Relaxed surfaces of S9Al5Ag3 (P1)

Miller indices refer to the conventional cell with roughly a = 11.7 Å, b = 6.3 Å, c = 11.3 Å, alpha = 90.1°, beta = 119.2°, gamma = 89.7°. A slab's termination, or an adsorbate's site, needn't be the most stable one. Unless it was free, the lattice is the bulk crystal's, which may come from another functional.

A (100) slab (12 Ag, 20 Al and 36 S atoms), relaxed in r2SCAN with the first 34 atoms held:
68
Lattice="6.3131 0 0 -0.0302 11.328 0 0 0 32.8944" pbc="T T F"
Al 0.084 11.195 11.775
S 2.306 11.077 11.91
Ag 0.209 3.749 12.219
S 2.724 3.772 12.177
S 2.703 7.515 12.199
Ag 0.193 7.745 12.18
S 5.445 11.086 13.798
Al 3.208 11.164 13.932
Al 3.354 3.625 14.292
Al 3.389 7.656 14.285
S 5.588 3.732 14.589
S 5.609 7.552 14.617
S 2.67 1.702 15.197
S 2.429 9.442 15.198
Ag 0.165 1.303 15.422
S 2.41 5.581 15.437
Al 6.274 5.649 15.439
Ag 3.429 9.751 17.455
Ag 3.358 1.519 17.653
Al 3.127 5.543 17.709
S 5.575 5.573 17.701
S 5.898 9.423 17.8
S 5.894 1.681 17.873
S 2.452 7.453 18.556
S 2.462 3.733 18.713
Al 0.21 7.567 18.838
Al 0.242 3.574 18.908
Al 0.141 11.172 19.101
S 2.386 11.17 19.333
S 5.563 3.749 20.849
Ag 3.342 7.248 20.949
S 5.863 7.363 20.944
S 5.577 11.251 21.15
Al 3.347 11.255 21.372
S 6.112 3.686 7.527
S 6.097 7.398 7.459
S 5.56 11.24 7.573
Ag 3.763 7.286 8.047
Ag 3.778 3.586 8.221
S 2.553 1.449 8.312
S 2.444 9.308 8.513
Al 0.242 9.356 8.526
Al 0.335 1.744 8.561
Al 0.194 5.57 8.752
S 2.439 5.481 9.1
Al 3.781 10.967 9.05
S 5.391 9.593 10.489
S 5.918 1.797 10.703
Ag 3.405 1.731 10.769
S 5.608 5.7 10.829
Al 3.371 5.685 11.133
Al 0.138 5.432 22.058
S 2.353 5.355 22.202
S 2.778 1.822 22.334
S 2.732 9.34 22.378
Ag 0.278 1.968 22.508
Ag 0.207 9.308 22.561
S 5.466 5.368 24.042
Al 3.205 5.445 24.294
Al 3.336 1.935 24.511
Al 3.282 9.309 24.557
Al 0.279 0.053 24.869
S 5.591 1.954 24.861
Ag 0.45 7.216 24.911
S 5.527 9.452 24.94
S 2.528 3.705 25.52
S 2.789 7.373 25.542
S 2.389 11.257 25.514
